Relaxed crystal structures

Sn4SF6 (R3), relaxed in optB86b-vdW:
{"group": "R3", "cell": {"a": 8.649, "c": 9.767}, "sites": [["Sn", "3a", 0, 0, 0], ["Sn", "9b", -0.0021, 0.505, 0.0084], ["S", "3a", 0, 0, 0.4317], ["F", "9b", 0.0373, 0.8226, 0.1417], ["F", "9b", 0.0555, 0.3779, 0.585]]}

Sn32GeS7F48 (R3), relaxed in optB86b-vdW:
{"group": "R3", "cell": {"a": 17.317, "c": 19.324}, "sites": [["Ge", "3a", 0, 0, 0.2234], ["S", "3a", 0, 0, 0.7153], ["S", "9b", 0.501, 0.0003, 0.2179], ["S", "9b", 0.5036, 0.0051, 0.7144], ["Sn", "3a", 0, 0, 0.0153], ["Sn", "3a", 0, 0, 0.4927], ["Sn", "9b", 0.5043, 0.0042, 0.0045], ["Sn", "9b", 0.4985, -0.0014, 0.4923], ["Sn", "9b", 1.0021, 0.2568, 0.0037], ["Sn", "9b", 0.5011, 0.2554, 0.0021], ["Sn", "9b", 1.0016, 0.7578, 0.0027], ["Sn", "9b", 0.5006, 0.7512, -0.002], ["Sn", "9b", 0.9993, 0.251, 0.5056], ["Sn", "9b", 0.4848, 0.2423, 0.5158], ["Sn", "9b", 0.9966, 0.7496, 0.5042], ["Sn", "9b", 0.4967, 0.7491, 0.5088], ["F", "9b", 0.0119, 0.4088, 0.0756], ["F", "9b", 0.5164, 0.4062, 0.0769], ["F", "9b", 0.0145, 0.9103, 0.0884], ["F", "9b", 0.5144, 0.9056, 0.0725], ["F", "9b", 0.0254, 0.4168, 0.5643], ["F", "9b", 0.5171, 0.4136, 0.5655], ["F", "9b", 0.0208, 0.914, 0.5644], ["F", "9b", 0.5209, 0.9129, 0.5637], ["F", "9b", 0.023, 0.2033, 0.2944], ["F", "9b", 0.5246, 0.1938, 0.3013], ["F", "9b", 0.0249, 0.6867, 0.2963], ["F", "9b", 0.5257, 0.6922, 0.2951], ["F", "9b", 0.0303, 0.1849, 0.7894], ["F", "9b", 0.5282, 0.1865, 0.7866], ["F", "9b", 0.0276, 0.6861, 0.7854], ["F", "9b", 0.5352, 0.6797, 0.7937]]}

Sn32GeS7F48 (R3), relaxed in r2SCAN:
{"group": "R3", "cell": {"a": 17.592, "c": 19.236}, "sites": [["Ge", "3a", 0, 0, 0.2247], ["S", "3a", 0, 0, 0.7176], ["S", "9b", 0.5007, 0.0001, 0.2186], ["S", "9b", 0.5053, 0.0086, 0.7144], ["Sn", "3a", 0, 0, 0.0148], ["Sn", "3a", 0, 0, 0.4948], ["Sn", "9b", 0.506, 0.0063, 0.0021], ["Sn", "9b", 0.4986, -0.0004, 0.4927], ["Sn", "9b", 0.0075, 0.2599, 0.0028], ["Sn", "9b", 0.5051, 0.2562, 0.0028], ["Sn", "9b", 0.0075, 0.7594, 0.0019], ["Sn", "9b", 0.5013, 0.7507, -0.0045], ["Sn", "9b", 1.0047, 0.2524, 0.5031], ["Sn", "9b", 0.489, 0.2424, 0.5152], ["Sn", "9b", 1.0018, 0.7517, 0.5027], ["Sn", "9b", 0.5018, 0.7507, 0.5082], ["F", "9b", 0.0159, 0.4177, 0.0736], ["F", "9b", 0.5186, 0.4131, 0.0766], ["F", "9b", 0.0192, 0.9189, 0.0878], ["F", "9b", 0.5192, 0.9156, 0.0713], ["F", "9b", 0.0248, 0.4215, 0.5656], ["F", "9b", 0.5212, 0.4191, 0.5652], ["F", "9b", 0.0237, 0.921, 0.5671], ["F", "9b", 0.5236, 0.9207, 0.565], ["F", "9b", 0.0205, 0.1999, 0.2931], ["F", "9b", 0.5178, 0.1916, 0.3024], ["F", "9b", 0.021, 0.6854, 0.297], ["F", "9b", 0.5214, 0.6913, 0.2982], ["F", "9b", 0.0246, 0.1856, 0.792], ["F", "9b", 0.5231, 0.1885, 0.7887], ["F", "9b", 0.0239, 0.6852, 0.7882], ["F", "9b", 0.5328, 0.6798, 0.7963]]}

PbSn32S7F48 (R3), relaxed in optB86b-vdW:
{"group": "R3", "cell": {"a": 17.314, "c": 19.453}, "sites": [["Pb", "3a", 0, 0, 0.2204], ["S", "3a", 0, 0, 0.7137], ["S", "9b", 0.5016, 0.0006, 0.2168], ["S", "9b", 0.501, 0.0001, 0.7132], ["Sn", "3a", 0, 0, 0.0186], ["Sn", "3a", 0, 0, 0.4923], ["Sn", "9b", 0.5048, 0.0046, 0.0059], ["Sn", "9b", 0.5, -0.0028, 0.4923], ["Sn", "9b", 0.0007, 0.2564, 0.0016], ["Sn", "9b", 0.5011, 0.2546, 0.0012], ["Sn", "9b", -0.0009, 0.7575, 0.0016], ["Sn", "9b", 0.5059, 0.7519, -0.0019], ["Sn", "9b", 0.9999, 0.2524, 0.5056], ["Sn", "9b", 0.4713, 0.2321, 0.5152], ["Sn", "9b", 0.9961, 0.7503, 0.5041], ["Sn", "9b", 0.4961, 0.7481, 0.5077], ["F", "9b", 0.0106, 0.4084, 0.0766], ["F", "9b", 0.5155, 0.4044, 0.0773], ["F", "9b", 0.0195, 0.912, 0.0907], ["F", "9b", 0.5147, 0.9046, 0.0727], ["F", "9b", 0.0313, 0.4212, 0.5628], ["F", "9b", 0.5138, 0.4137, 0.5659], ["F", "9b", 0.0222, 0.9152, 0.5635], ["F", "9b", 0.5202, 0.9093, 0.5637], ["F", "9b", 0.02, 0.2101, 0.2935], ["F", "9b", 0.5279, 0.1925, 0.303], ["F", "9b", 0.0246, 0.6856, 0.2963], ["F", "9b", 0.5268, 0.6937, 0.2952], ["F", "9b", 0.0305, 0.1838, 0.7862], ["F", "9b", 0.5269, 0.1842, 0.7866], ["F", "9b", 0.0276, 0.685, 0.7864], ["F", "9b", 0.5414, 0.681, 0.7948]]}
